Relaxed crystal structures

La2Ti3O9 (P-3m1), relaxed in r2SCAN:
{"group": "P-3m1", "cell": {"a": 5.479, "c": 6.724}, "sites": [["La", "2d", "1/3", "2/3", 0.6714], ["Ti", "1b", 0, 0, 0.5], ["Ti", "2d", "1/3", "2/3", 0.1562], ["O", "3e", 0.5, 0, 0], ["O", "6i", 0.1732, 0.8268, 0.3468]]}

LaB9 (P-3m1), relaxed in r2SCAN:
{"group": "P-3m1", "cell": {"a": 5.881, "c": 7.179}, "sites": [["La", "2d", "1/3", "2/3", 0.6801], ["B", "6i", 0.0983, 0.9017, 0.3986], ["B", "6i", 0.2336, 0.7664, 0.2656], ["B", "6i", 0.4328, 0.5672, 0.0684]]}

LaSc2N3 (P-3m1), relaxed in r2SCAN:
{"group": "P-3m1", "cell": {"a": 3.352, "c": 8.356}, "sites": [["La", "1a", 0, 0, 0], ["Sc", "2d", "1/3", "2/3", 0.6516], ["N", "2d", "1/3", "2/3", 0.1964], ["N", "1b", 0, 0, 0.5]]}

La2Mn3O9 (P-3m1), relaxed in r2SCAN:
{"group": "P-3m1", "cell": {"a": 5.308, "c": 6.533}, "sites": [["La", "2d", "1/3", "2/3", 0.6801], ["Mn", "1b", 0, 0, 0.5], ["Mn", "2d", "1/3", "2/3", 0.1588], ["O", "3e", 0.5, 0, 0], ["O", "6i", 0.1726, 0.8274, 0.3454]]}

Mn3Ac2O9 (P-3m1), relaxed in r2SCAN:
{"group": "P-3m1", "cell": {"a": 5.377, "c": 6.642}, "sites": [["Ac", "2d", "1/3", "2/3", 0.6819], ["Mn", "1b", 0, 0, 0.5], ["Mn", "2d", "1/3", "2/3", 0.1587], ["O", "3e", 0.5, 0, 0], ["O", "6i", 0.1717, 0.8283, 0.3436]]}

La2Cr3O9 (C2/m), relaxed in r2SCAN:
{"group": "C2/m", "cell": {"a": 9.118, "b": 5.416, "c": 6.574, "beta": 90.07}, "sites": [["La", "4i", 0.3384, 0, 0.8176], ["Cr", "2a", 0, 0, 0], ["Cr", "4i", 0.3254, 0, 0.3404], ["O", "2d", 0, 0.5, 0.5], ["O", "4f", 0.25, 0.25, 0.5], ["O", "4i", 0.1534, 0, 0.1755], ["O", "8j", 0.0988, 0.2611, 0.854]]}

LaTiO2N (P-3m1), relaxed in r2SCAN:
{"group": "P-3m1", "cell": {"a": 5.571, "c": 6.866}, "sites": [["La", "1a", 0, 0, 0], ["La", "2d", "1/3", "2/3", 0.6747], ["Ti", "1b", 0, 0, 0.5], ["Ti", "2d", "1/3", "2/3", 0.1485], ["N", "3e", 0.5, 0, 0], ["O", "6i", 0.1656, 0.8344, 0.3402]]}

La2Co3O9 (P-3m1), relaxed in r2SCAN:
{"group": "P-3m1", "cell": {"a": 5.29, "c": 6.585}, "sites": [["La", "2d", "1/3", "2/3", 0.6703], ["Co", "1b", 0, 0, 0.5], ["Co", "2d", "1/3", "2/3", 0.1522], ["O", "3e", 0.5, 0, 0], ["O", "6i", 0.1724, 0.8276, 0.3477]]}

LaB7C (P-3m1), relaxed in r2SCAN:
{"group": "P-3m1", "cell": {"a": 4.453, "c": 9.632}, "sites": [["La", "2d", "1/3", "2/3", 0.7397], ["B", "6i", 0.1345, 0.8655, 0.0733], ["B", "6i", 0.1313, 0.8687, 0.4266], ["B", "2d", "1/3", "2/3", 0.3432], ["C", "2d", "1/3", "2/3", 0.1442]]}
